Relaxed structures from a DFT study of the reaction PH3(g) → PH2* + H* (dissociative adsorption) at the two atoms of one dimer (bare Si and bare Si) on clean Si(001)-2×1, with one Sb atom just under the site

They can include metastable forms and reference structures, such as a clean host or a free molecule. Learned potentials proposed many of the starting structures, and made any amorphous part.

A slab (H35PSbSi111, net moment 1 μB), relaxed in r2SCAN+rVV10 with the first 64 atoms held:
148
Lattice="15.3748 0 0 0 15.3748 0 0 0 25" pbc="T T F"
H 1.922 0.789 6
H 5.766 0.789 6
H 9.609 0.789 6
H 13.453 0.789 6
H 1.922 3.055 6
H 5.766 3.055 6
H 9.609 3.055 6
H 13.453 3.055 6
H 1.922 4.633 6
H 5.766 4.633 6
H 9.609 4.633 6
H 13.453 4.633 6
H 1.922 6.899 6
H 5.766 6.899 6
H 9.609 6.899 6
H 13.453 6.899 6
H 1.922 8.476 6
H 5.766 8.476 6
H 9.609 8.476 6
H 13.453 8.476 6
H 1.922 10.742 6
H 5.766 10.742 6
H 9.609 10.742 6
H 13.453 10.742 6
H 1.922 12.32 6
H 5.766 12.32 6
H 9.609 12.32 6
H 13.453 12.32 6
H 1.922 14.586 6
H 5.766 14.586 6
H 9.609 14.586 6
H 13.453 14.586 6
Si 1.922 1.922 6.968
Si 5.766 1.922 6.968
Si 9.609 1.922 6.968
Si 13.453 1.922 6.968
Si 1.922 5.766 6.968
Si 5.766 5.766 6.968
Si 9.609 5.766 6.968
Si 13.453 5.766 6.968
Si 1.922 9.609 6.968
Si 5.766 9.609 6.968
Si 9.609 9.609 6.968
Si 13.453 9.609 6.968
Si 1.922 13.453 6.968
Si 5.766 13.453 6.968
Si 9.609 13.453 6.968
Si 13.453 13.453 6.968
Si 0 1.922 8.327
Si 3.844 1.922 8.327
Si 7.687 1.922 8.327
Si 11.531 1.922 8.327
Si 0 5.766 8.327
Si 3.844 5.766 8.327
Si 7.687 5.766 8.327
Si 11.531 5.766 8.327
Si 0 9.609 8.327
Si 3.844 9.609 8.327
Si 7.687 9.609 8.327
Si 11.531 9.609 8.327
Si 0 13.453 8.327
Si 3.844 13.453 8.327
Si 7.687 13.453 8.327
Si 11.531 13.453 8.327
Si 3.861 0.001 9.69
Si 7.627 0.001 9.689
Si 11.552 0.001 9.687
Si 15.328 -0.001 9.684
Si 3.878 3.839 9.682
Si 7.657 3.844 9.684
Si 11.586 3.843 9.685
Si 15.353 3.843 9.68
Si 3.849 7.691 9.678
Si 7.625 7.684 9.679
Si 11.565 7.69 9.673
Si 15.326 7.689 9.68
Si 3.902 11.529 9.692
Si 7.666 11.532 9.688
Si 11.593 11.531 9.682
Si 15.369 11.532 9.682
Si 9.621 3.827 10.947
Si 9.594 7.711 10.917
Si 9.635 11.534 10.943
Si 1.901 0 10.96
Si 9.584 -0.001 10.951
Si 1.93 3.839 10.959
Si 1.897 7.693 10.956
Si 1.95 11.532 10.961
Si 5.773 3.811 11.129
Si 13.476 3.841 11.136
Si 5.728 7.715 11.126
Si 13.439 7.692 11.132
Si 13.489 11.538 11.126
Si 5.74 15.371 11.149
Si 13.436 15.369 11.133
Si 5.795 11.526 11.153
Si 9.698 5.781 12.2
Si 1.918 1.92 12.284
Si 9.622 1.917 12.295
Si 1.884 5.768 12.265
Si 1.932 9.609 12.283
Si 9.624 9.614 12.259
Si 1.929 13.454 12.283
Si 9.622 13.452 12.278
Si 13.478 1.915 12.534
Si 5.586 5.762 12.461
Si 13.465 5.767 12.534
Si 13.477 9.621 12.525
Si 13.474 13.451 12.541
Si 5.752 1.912 12.573
Si 5.777 9.604 12.577
Si 5.763 13.45 12.559
Si 11.437 9.719 13.736
Si 7.791 1.735 13.821
Si 0.107 1.813 13.812
Si 3.722 2.025 13.817
Si 11.465 2.003 13.798
Si 3.657 5.657 13.819
Si 11.428 5.69 13.765
Si 0.093 5.863 13.804
Si 0.111 9.516 13.795
Si 7.833 9.51 13.811
Si 3.739 9.713 13.819
Si 11.453 13.342 13.797
Si 3.738 13.354 13.812
Si 7.799 13.544 13.801
Si 0.114 13.559 13.805
Sb 7.755 5.875 13.91
Si 0.968 3.838 14.537
Si 0.985 11.536 14.53
Si 8.714 11.537 14.511
Si 2.851 15.373 14.537
Si 8.809 3.652 14.615
Si 2.843 7.703 14.554
Si 10.573 15.358 14.553
Si 10.748 7.724 14.781
Si 11.031 3.847 15.249
Si 10.934 11.514 15.23
Si 3.188 3.837 15.28
Si 0.604 7.692 15.254
Si 3.205 11.536 15.26
Si 8.345 15.323 15.278
Si 0.629 15.371 15.266
Si 8.413 7.883 15.502
H 13.37 7.697 16.527
P 11.964 7.738 16.723
H 11.795 8.876 17.532
H 11.742 6.681 17.625

A slab (H35PSbSi111, net moment 1 μB), relaxed in r2SCAN+rVV10 with the first 64 atoms held:
148
Lattice="15.3748 0 0 0 15.3748 0 0 0 25" pbc="T T F"
H 1.922 0.789 6
H 5.766 0.789 6
H 9.609 0.789 6
H 13.453 0.789 6
H 1.922 3.055 6
H 5.766 3.055 6
H 9.609 3.055 6
H 13.453 3.055 6
H 1.922 4.633 6
H 5.766 4.633 6
H 9.609 4.633 6
H 13.453 4.633 6
H 1.922 6.899 6
H 5.766 6.899 6
H 9.609 6.899 6
H 13.453 6.899 6
H 1.922 8.476 6
H 5.766 8.476 6
H 9.609 8.476 6
H 13.453 8.476 6
H 1.922 10.742 6
H 5.766 10.742 6
H 9.609 10.742 6
H 13.453 10.742 6
H 1.922 12.32 6
H 5.766 12.32 6
H 9.609 12.32 6
H 13.453 12.32 6
H 1.922 14.586 6
H 5.766 14.586 6
H 9.609 14.586 6
H 13.453 14.586 6
Si 1.922 1.922 6.968
Si 5.766 1.922 6.968
Si 9.609 1.922 6.968
Si 13.453 1.922 6.968
Si 1.922 5.766 6.968
Si 5.766 5.766 6.968
Si 9.609 5.766 6.968
Si 13.453 5.766 6.968
Si 1.922 9.609 6.968
Si 5.766 9.609 6.968
Si 9.609 9.609 6.968
Si 13.453 9.609 6.968
Si 1.922 13.453 6.968
Si 5.766 13.453 6.968
Si 9.609 13.453 6.968
Si 13.453 13.453 6.968
Si 0 1.922 8.327
Si 3.844 1.922 8.327
Si 7.687 1.922 8.327
Si 11.531 1.922 8.327
Si 0 5.766 8.327
Si 3.844 5.766 8.327
Si 7.687 5.766 8.327
Si 11.531 5.766 8.327
Si 0 9.609 8.327
Si 3.844 9.609 8.327
Si 7.687 9.609 8.327
Si 11.531 9.609 8.327
Si 0 13.453 8.327
Si 3.844 13.453 8.327
Si 7.687 13.453 8.327
Si 11.531 13.453 8.327
Si 3.864 0.001 9.688
Si 7.635 0.001 9.687
Si 15.319 0.001 9.682
Si 3.881 3.839 9.67
Si 7.663 3.845 9.678
Si 11.588 3.843 9.683
Si 15.344 3.843 9.681
Si 3.849 7.692 9.679
Si 7.641 7.684 9.691
Si 11.56 7.69 9.681
Si 15.312 7.687 9.684
Si 3.91 11.53 9.687
Si 7.678 11.53 9.692
Si 11.588 11.531 9.69
Si 15.363 11.532 9.684
Si 11.556 15.373 9.681
Si 1.897 0 10.948
Si 1.933 3.84 10.938
Si 9.626 3.825 10.939
Si 1.889 7.694 10.949
Si 1.955 11.533 10.946
Si 9.596 15.37 10.942
Si 9.605 7.701 10.953
Si 9.638 11.525 10.969
Si 13.432 0.001 11.136
Si 5.77 3.809 11.109
Si 13.472 3.845 11.146
Si 5.731 7.721 11.123
Si 13.428 7.687 11.147
Si 5.8 11.527 11.149
Si 13.485 11.536 11.137
Si 5.744 15.369 11.143
Si 9.732 5.76 12.223
Si 1.921 1.925 12.269
Si 9.627 1.909 12.261
Si 1.884 5.761 12.256
Si 1.929 9.614 12.278
Si 9.635 9.604 12.304
Si 1.926 13.455 12.274
Si 9.61 13.458 12.281
Si 5.585 5.755 12.438
Si 13.452 1.92 12.544
Si 13.467 9.616 12.541
Si 13.46 13.458 12.544
Si 5.763 1.916 12.555
Si 13.441 5.764 12.558
Si 5.78 9.613 12.578
Si 5.771 13.45 12.558
Si 0.106 1.814 13.8
Si 7.826 1.78 13.753
Si 3.733 2.028 13.799
Si 11.432 2.04 13.804
Si 3.667 5.656 13.802
Si 11.431 5.661 13.84
Si 0.093 5.87 13.806
Si 0.109 9.505 13.803
Si 7.822 9.532 13.829
Si 3.742 9.721 13.813
Si 11.459 9.717 13.803
Si 3.741 13.346 13.806
Si 11.437 13.367 13.8
Si 0.108 13.56 13.8
Si 7.795 13.567 13.813
Sb 7.757 5.883 13.862
Si 10.544 0.013 14.523
Si 0.976 3.841 14.546
Si 2.837 7.704 14.538
Si 0.98 11.532 14.539
Si 8.701 11.559 14.53
Si 2.852 15.372 14.528
Si 10.65 7.714 14.642
Si 8.663 3.677 14.857
Si 10.919 11.546 15.236
Si 0.632 -0.001 15.26
Si 8.319 0.004 15.258
Si 3.213 3.836 15.275
Si 11.006 3.826 15.342
Si 0.617 7.688 15.265
Si 3.204 11.536 15.264
Si 8.419 7.864 15.465
H 6.157 3.658 16.809
P 7.568 3.71 16.877
H 7.877 2.652 17.749
H 7.797 4.847 17.674

A slab (H35PSbSi111, net moment 1 μB), relaxed in r2SCAN+rVV10 with the first 64 atoms held:
148
Lattice="15.3748 0 0 0 15.3748 0 0 0 25" pbc="T T F"
H 1.922 0.789 6
H 5.766 0.789 6
H 9.609 0.789 6
H 13.453 0.789 6
H 1.922 3.055 6
H 5.766 3.055 6
H 9.609 3.055 6
H 13.453 3.055 6
H 1.922 4.633 6
H 5.766 4.633 6
H 9.609 4.633 6
H 13.453 4.633 6
H 1.922 6.899 6
H 5.766 6.899 6
H 9.609 6.899 6
H 13.453 6.899 6
H 1.922 8.476 6
H 5.766 8.476 6
H 9.609 8.476 6
H 13.453 8.476 6
H 1.922 10.742 6
H 5.766 10.742 6
H 9.609 10.742 6
H 13.453 10.742 6
H 1.922 12.32 6
H 5.766 12.32 6
H 9.609 12.32 6
H 13.453 12.32 6
H 1.922 14.586 6
H 5.766 14.586 6
H 9.609 14.586 6
H 13.453 14.586 6
Si 1.922 1.922 6.968
Si 5.766 1.922 6.968
Si 9.609 1.922 6.968
Si 13.453 1.922 6.968
Si 1.922 5.766 6.968
Si 5.766 5.766 6.968
Si 9.609 5.766 6.968
Si 13.453 5.766 6.968
Si 1.922 9.609 6.968
Si 5.766 9.609 6.968
Si 9.609 9.609 6.968
Si 13.453 9.609 6.968
Si 1.922 13.453 6.968
Si 5.766 13.453 6.968
Si 9.609 13.453 6.968
Si 13.453 13.453 6.968
Si 0 1.922 8.327
Si 3.844 1.922 8.327
Si 7.687 1.922 8.327
Si 11.531 1.922 8.327
Si 0 5.766 8.327
Si 3.844 5.766 8.327
Si 7.687 5.766 8.327
Si 11.531 5.766 8.327
Si 0 9.609 8.327
Si 3.844 9.609 8.327
Si 7.687 9.609 8.327
Si 11.531 9.609 8.327
Si 0 13.453 8.327
Si 3.844 13.453 8.327
Si 7.687 13.453 8.327
Si 11.531 13.453 8.327
Si 3.86 0.001 9.692
Si 7.626 0.001 9.686
Si 11.556 0.001 9.685
Si 15.331 -0.001 9.684
Si 3.871 3.837 9.676
Si 7.666 3.845 9.685
Si 11.586 3.843 9.689
Si 15.345 3.843 9.683
Si 3.839 7.691 9.676
Si 7.636 7.684 9.679
Si 11.572 7.688 9.677
Si 15.323 7.688 9.683
Si 3.895 11.532 9.686
Si 7.673 11.532 9.689
Si 11.596 11.532 9.684
Si 15.361 11.531 9.684
Si 9.584 -0.001 10.94
Si 9.601 7.705 10.927
Si 1.925 3.837 10.954
Si 9.626 3.836 10.961
Si 1.893 7.694 10.964
Si 1.945 11.534 10.956
Si 9.641 11.539 10.95
Si 1.903 15.372 10.965
Si 5.771 3.801 11.111
Si 13.471 3.851 11.149
Si 5.73 7.715 11.107
Si 13.443 7.69 11.145
Si 5.792 11.54 11.136
Si 13.485 11.528 11.14
Si 5.742 15.371 11.149
Si 13.44 15.37 11.133
Si 9.747 5.786 12.228
Si 1.926 1.922 12.282
Si 9.625 1.911 12.287
Si 1.879 5.761 12.264
Si 1.923 9.617 12.283
Si 9.691 9.613 12.259
Si 1.93 13.449 12.285
Si 9.624 13.462 12.28
Si 5.542 5.758 12.419
Si 13.482 1.915 12.534
Si 5.735 9.612 12.541
Si 13.46 9.614 12.549
Si 13.48 13.452 12.541
Si 5.754 1.915 12.571
Si 13.445 5.77 12.56
Si 5.763 13.45 12.562
Si 7.813 9.649 13.717
Si 7.796 1.721 13.816
Si 0.115 1.816 13.809
Si 3.728 2.025 13.818
Si 11.465 1.994 13.797
Si 3.652 5.646 13.814
Si 11.434 5.809 13.845
Si 0.091 5.863 13.808
Si 0.107 9.515 13.804
Si 11.444 9.589 13.812
Si 3.727 9.724 13.818
Si 3.739 13.346 13.814
Si 11.458 13.357 13.797
Si 0.118 13.552 13.81
Si 7.8 13.568 13.806
Sb 7.721 5.75 13.867
Si 0.974 3.841 14.539
Si 2.841 7.699 14.521
Si 0.985 11.529 14.543
Si 8.775 11.599 14.518
Si 2.865 15.37 14.537
Si 8.893 3.588 14.618
Si 10.561 15.359 14.558
Si 8.839 7.875 14.877
Si 11.086 3.866 15.225
Si 0.626 7.69 15.245
Si 10.98 11.494 15.188
Si 3.199 3.832 15.288
Si 11.155 7.717 15.272
Si 3.212 11.537 15.278
Si 8.329 15.331 15.301
Si 0.642 15.371 15.258
P 7.845 7.864 16.955
H 6.438 7.893 17.053
H 8.18 6.775 17.78
H 8.217 8.961 17.753

A slab (H35PSbSi111, net moment 1 μB), relaxed in r2SCAN+rVV10 with the first 64 atoms held:
148
Lattice="15.3748 0 0 0 15.3748 0 0 0 25" pbc="T T F"
H 1.922 0.789 6
H 5.766 0.789 6
H 9.609 0.789 6
H 13.453 0.789 6
H 1.922 3.055 6
H 5.766 3.055 6
H 9.609 3.055 6
H 13.453 3.055 6
H 1.922 4.633 6
H 5.766 4.633 6
H 9.609 4.633 6
H 13.453 4.633 6
H 1.922 6.899 6
H 5.766 6.899 6
H 9.609 6.899 6
H 13.453 6.899 6
H 1.922 8.476 6
H 5.766 8.476 6
H 9.609 8.476 6
H 13.453 8.476 6
H 1.922 10.742 6
H 5.766 10.742 6
H 9.609 10.742 6
H 13.453 10.742 6
H 1.922 12.32 6
H 5.766 12.32 6
H 9.609 12.32 6
H 13.453 12.32 6
H 1.922 14.586 6
H 5.766 14.586 6
H 9.609 14.586 6
H 13.453 14.586 6
Si 1.922 1.922 6.968
Si 5.766 1.922 6.968
Si 9.609 1.922 6.968
Si 13.453 1.922 6.968
Si 1.922 5.766 6.968
Si 5.766 5.766 6.968
Si 9.609 5.766 6.968
Si 13.453 5.766 6.968
Si 1.922 9.609 6.968
Si 5.766 9.609 6.968
Si 9.609 9.609 6.968
Si 13.453 9.609 6.968
Si 1.922 13.453 6.968
Si 5.766 13.453 6.968
Si 9.609 13.453 6.968
Si 13.453 13.453 6.968
Si 0 1.922 8.327
Si 3.844 1.922 8.327
Si 7.687 1.922 8.327
Si 11.531 1.922 8.327
Si 0 5.766 8.327
Si 3.844 5.766 8.327
Si 7.687 5.766 8.327
Si 11.531 5.766 8.327
Si 0 9.609 8.327
Si 3.844 9.609 8.327
Si 7.687 9.609 8.327
Si 11.531 9.609 8.327
Si 0 13.453 8.327
Si 3.844 13.453 8.327
Si 7.687 13.453 8.327
Si 11.531 13.453 8.327
Si 3.874 0.003 9.694
Si 7.642 0.003 9.693
Si 11.55 0.002 9.682
Si 15.321 0.002 9.677
Si 3.889 3.838 9.674
Si 7.67 3.845 9.687
Si 11.584 3.843 9.689
Si 15.343 3.842 9.685
Si 3.852 7.691 9.678
Si 7.64 7.684 9.684
Si 11.561 7.688 9.675
Si 15.312 7.687 9.676
Si 3.907 11.531 9.683
Si 7.67 11.53 9.687
Si 11.578 11.529 9.689
Si 15.356 11.532 9.685
Si 1.898 0.003 10.941
Si 1.937 3.839 10.937
Si 1.887 7.692 10.94
Si 9.603 7.69 10.939
Si 1.952 11.534 10.94
Si 9.598 0.01 10.96
Si 9.628 3.823 10.96
Si 9.625 11.522 10.963
Si 13.435 0.009 11.124
Si 5.775 3.808 11.121
Si 5.735 7.715 11.122
Si 13.434 7.678 11.135
Si 5.792 11.541 11.144
Si 13.474 11.535 11.136
Si 5.755 0.01 11.159
Si 13.47 3.843 11.151
Si 9.728 5.765 12.229
Si 1.922 1.923 12.273
Si 9.608 1.916 12.31
Si 1.88 5.764 12.255
Si 1.921 9.612 12.269
Si 9.62 9.596 12.274
Si 1.928 13.456 12.268
Si 9.589 13.453 12.27
Si 5.595 5.76 12.451
Si 13.468 9.607 12.53
Si 13.472 13.467 12.529
Si 5.789 1.929 12.593
Si 13.444 1.912 12.551
Si 13.429 5.766 12.559
Si 5.755 9.616 12.556
Si 5.779 13.459 12.564
Si 0.098 1.81 13.8
Si 7.833 1.841 13.841
Si 3.737 2.039 13.809
Si 11.44 2.062 13.834
Si 3.663 5.652 13.806
Si 11.417 5.679 13.832
Si 0.081 5.869 13.799
Si 0.104 9.503 13.801
Si 7.806 9.621 13.771
Si 11.441 9.591 13.764
Si 3.731 9.729 13.813
Si 3.743 13.355 13.802
Si 11.442 13.457 13.763
Si 0.111 13.566 13.799
Si 7.812 13.552 13.805
Sb 7.762 5.706 13.885
Si 2.853 0.007 14.537
Si 0.97 3.84 14.54
Si 2.831 7.705 14.536
Si 0.985 11.535 14.536
Si 10.497 0.063 14.551
Si 10.76 11.53 14.888
Si 8.451 11.572 14.859
Si 10.913 7.671 15.013
Si 8.675 3.638 15.116
Si 8.517 7.837 15.113
Si 8.285 15.364 15.245
Si 0.629 0.002 15.261
Si 3.194 3.84 15.28
Si 11.062 3.857 15.337
Si 0.61 7.684 15.257
Si 3.208 11.545 15.266
H 7.961 7.795 16.494
H 13.077 7.748 16.697
P 11.721 7.862 17.124
H 11.607 6.471 17.404

A slab (H35PSbSi111, net moment 1 μB), relaxed in r2SCAN+rVV10 with the first 64 atoms held:
148
Lattice="15.3748 0 0 0 15.3748 0 0 0 25" pbc="T T F"
H 1.922 0.789 6
H 5.766 0.789 6
H 9.609 0.789 6
H 13.453 0.789 6
H 1.922 3.055 6
H 5.766 3.055 6
H 9.609 3.055 6
H 13.453 3.055 6
H 1.922 4.633 6
H 5.766 4.633 6
H 9.609 4.633 6
H 13.453 4.633 6
H 1.922 6.899 6
H 5.766 6.899 6
H 9.609 6.899 6
H 13.453 6.899 6
H 1.922 8.476 6
H 5.766 8.476 6
H 9.609 8.476 6
H 13.453 8.476 6
H 1.922 10.742 6
H 5.766 10.742 6
H 9.609 10.742 6
H 13.453 10.742 6
H 1.922 12.32 6
H 5.766 12.32 6
H 9.609 12.32 6
H 13.453 12.32 6
H 1.922 14.586 6
H 5.766 14.586 6
H 9.609 14.586 6
H 13.453 14.586 6
Si 1.922 1.922 6.968
Si 5.766 1.922 6.968
Si 9.609 1.922 6.968
Si 13.453 1.922 6.968
Si 1.922 5.766 6.968
Si 5.766 5.766 6.968
Si 9.609 5.766 6.968
Si 13.453 5.766 6.968
Si 1.922 9.609 6.968
Si 5.766 9.609 6.968
Si 9.609 9.609 6.968
Si 13.453 9.609 6.968
Si 1.922 13.453 6.968
Si 5.766 13.453 6.968
Si 9.609 13.453 6.968
Si 13.453 13.453 6.968
Si 0 1.922 8.327
Si 3.844 1.922 8.327
Si 7.687 1.922 8.327
Si 11.531 1.922 8.327
Si 0 5.766 8.327
Si 3.844 5.766 8.327
Si 7.687 5.766 8.327
Si 11.531 5.766 8.327
Si 0 9.609 8.327
Si 3.844 9.609 8.327
Si 7.687 9.609 8.327
Si 11.531 9.609 8.327
Si 0 13.453 8.327
Si 3.844 13.453 8.327
Si 7.687 13.453 8.327
Si 11.531 13.453 8.327
Si 3.875 0.003 9.694
Si 7.642 0.003 9.693
Si 11.55 0.001 9.683
Si 15.321 0.001 9.677
Si 3.888 3.838 9.674
Si 7.67 3.845 9.687
Si 11.584 3.843 9.689
Si 15.342 3.843 9.686
Si 3.851 7.691 9.678
Si 7.639 7.684 9.684
Si 11.561 7.687 9.675
Si 15.312 7.687 9.676
Si 3.908 11.531 9.682
Si 7.671 11.53 9.687
Si 11.579 11.529 9.689
Si 15.357 11.532 9.685
Si 1.898 0.003 10.94
Si 1.937 3.839 10.937
Si 1.887 7.692 10.94
Si 9.603 7.691 10.938
Si 1.953 11.534 10.94
Si 9.598 0.009 10.961
Si 9.629 3.822 10.96
Si 9.626 11.522 10.963
Si 13.436 0.009 11.125
Si 5.774 3.807 11.12
Si 5.735 7.714 11.121
Si 13.434 7.678 11.136
Si 5.792 11.541 11.143
Si 13.475 11.535 11.136
Si 5.756 0.01 11.159
Si 13.469 3.844 11.152
Si 9.724 5.765 12.226
Si 1.922 1.923 12.273
Si 9.607 1.916 12.311
Si 1.88 5.764 12.255
Si 1.923 9.612 12.269
Si 9.625 9.595 12.274
Si 1.929 13.456 12.267
Si 9.591 13.452 12.271
Si 5.594 5.758 12.45
Si 13.47 9.608 12.53
Si 13.473 13.467 12.529
Si 5.789 1.929 12.593
Si 13.444 1.912 12.551
Si 13.427 5.768 12.561
Si 5.756 9.616 12.554
Si 5.779 13.459 12.563
Si 0.098 1.811 13.8
Si 7.833 1.841 13.843
Si 3.738 2.038 13.809
Si 11.44 2.064 13.834
Si 3.663 5.652 13.806
Si 11.41 5.68 13.832
Si 0.081 5.869 13.8
Si 0.107 9.504 13.801
Si 7.807 9.618 13.768
Si 11.446 9.588 13.766
Si 3.733 9.728 13.812
Si 3.744 13.355 13.801
Si 7.813 13.549 13.805
Si 11.444 13.457 13.764
Si 0.112 13.567 13.799
Sb 7.76 5.701 13.883
Si 2.854 0.007 14.538
Si 0.973 3.84 14.539
Si 2.833 7.704 14.537
Si 0.988 11.535 14.535
Si 10.501 0.063 14.55
Si 10.766 11.529 14.889
Si 8.457 11.569 14.852
Si 10.909 7.67 15.016
Si 8.674 3.637 15.122
Si 8.513 7.833 15.109
Si 8.287 15.362 15.241
Si 0.63 0.003 15.261
Si 3.195 3.84 15.28
Si 11.06 3.857 15.337
Si 0.612 7.686 15.257
Si 3.211 11.545 15.264
H 7.948 7.795 16.488
H 13.05 7.548 16.735
P 11.685 7.541 17.146
H 11.652 8.951 17.344

A slab (H35PSbSi111, net moment 1 μB), relaxed in r2SCAN+rVV10 with the first 64 atoms held:
148
Lattice="15.3748 0 0 0 15.3748 0 0 0 25" pbc="T T F"
H 1.922 0.789 6
H 5.766 0.789 6
H 9.609 0.789 6
H 13.453 0.789 6
H 1.922 3.055 6
H 5.766 3.055 6
H 9.609 3.055 6
H 13.453 3.055 6
H 1.922 4.633 6
H 5.766 4.633 6
H 9.609 4.633 6
H 13.453 4.633 6
H 1.922 6.899 6
H 5.766 6.899 6
H 9.609 6.899 6
H 13.453 6.899 6
H 1.922 8.476 6
H 5.766 8.476 6
H 9.609 8.476 6
H 13.453 8.476 6
H 1.922 10.742 6
H 5.766 10.742 6
H 9.609 10.742 6
H 13.453 10.742 6
H 1.922 12.32 6
H 5.766 12.32 6
H 9.609 12.32 6
H 13.453 12.32 6
H 1.922 14.586 6
H 5.766 14.586 6
H 9.609 14.586 6
H 13.453 14.586 6
Si 1.922 1.922 6.968
Si 5.766 1.922 6.968
Si 9.609 1.922 6.968
Si 13.453 1.922 6.968
Si 1.922 5.766 6.968
Si 5.766 5.766 6.968
Si 9.609 5.766 6.968
Si 13.453 5.766 6.968
Si 1.922 9.609 6.968
Si 5.766 9.609 6.968
Si 9.609 9.609 6.968
Si 13.453 9.609 6.968
Si 1.922 13.453 6.968
Si 5.766 13.453 6.968
Si 9.609 13.453 6.968
Si 13.453 13.453 6.968
Si 0 1.922 8.327
Si 3.844 1.922 8.327
Si 7.687 1.922 8.327
Si 11.531 1.922 8.327
Si 0 5.766 8.327
Si 3.844 5.766 8.327
Si 7.687 5.766 8.327
Si 11.531 5.766 8.327
Si 0 9.609 8.327
Si 3.844 9.609 8.327
Si 7.687 9.609 8.327
Si 11.531 9.609 8.327
Si 0 13.453 8.327
Si 3.844 13.453 8.327
Si 7.687 13.453 8.327
Si 11.531 13.453 8.327
Si 3.874 0.003 9.694
Si 7.641 0.003 9.693
Si 11.55 0.001 9.684
Si 15.321 0.002 9.678
Si 3.889 3.838 9.673
Si 7.671 3.845 9.687
Si 11.585 3.842 9.688
Si 15.342 3.842 9.686
Si 3.851 7.691 9.677
Si 7.64 7.684 9.684
Si 11.562 7.688 9.675
Si 15.312 7.687 9.677
Si 3.907 11.532 9.681
Si 7.671 11.529 9.688
Si 11.579 11.529 9.688
Si 15.356 11.531 9.685
Si 1.898 0.003 10.941
Si 1.938 3.838 10.936
Si 1.887 7.692 10.94
Si 9.604 7.691 10.938
Si 1.953 11.535 10.939
Si 9.597 0.01 10.962
Si 9.631 3.822 10.96
Si 9.627 11.522 10.962
Si 13.435 0.009 11.126
Si 5.774 3.807 11.12
Si 5.734 7.715 11.12
Si 13.434 7.678 11.138
Si 5.791 11.542 11.142
Si 13.474 11.534 11.137
Si 5.755 0.011 11.159
Si 13.469 3.843 11.152
Si 9.734 5.765 12.226
Si 1.922 1.923 12.273
Si 9.608 1.917 12.312
Si 1.881 5.763 12.254
Si 1.922 9.613 12.268
Si 9.626 9.596 12.273
Si 1.929 13.455 12.268
Si 9.589 13.452 12.271
Si 5.594 5.759 12.448
Si 13.467 9.607 12.533
Si 13.472 13.466 12.53
Si 5.788 1.929 12.592
Si 13.443 1.912 12.553
Si 13.427 5.766 12.562
Si 5.753 9.616 12.552
Si 5.777 13.459 12.562
Si 0.098 1.811 13.8
Si 7.831 1.843 13.842
Si 3.737 2.039 13.809
Si 11.438 2.063 13.837
Si 3.664 5.651 13.806
Si 11.415 5.676 13.842
Si 0.083 5.867 13.798
Si 0.106 9.504 13.8
Si 7.804 9.617 13.76
Si 11.442 9.591 13.773
Si 3.732 9.729 13.813
Si 3.743 13.354 13.802
Si 7.81 13.549 13.804
Si 11.442 13.459 13.764
Si 0.112 13.566 13.799
Sb 7.763 5.704 13.873
Si 2.855 0.007 14.539
Si 0.972 3.839 14.541
Si 2.829 7.704 14.533
Si 0.988 11.535 14.536
Si 10.499 0.063 14.552
Si 10.751 11.532 14.885
Si 8.44 11.567 14.859
Si 10.882 7.669 15.003
Si 8.667 3.641 15.122
Si 8.487 7.835 15.125
Si 8.284 15.363 15.239
Si 0.631 0.002 15.261
Si 3.196 3.84 15.282
Si 11.055 3.854 15.344
Si 0.611 7.685 15.255
Si 3.211 11.545 15.267
H 11.412 7.691 16.398
H 6.36 7.96 16.864
P 7.698 7.653 17.241
H 8.004 9.009 17.551
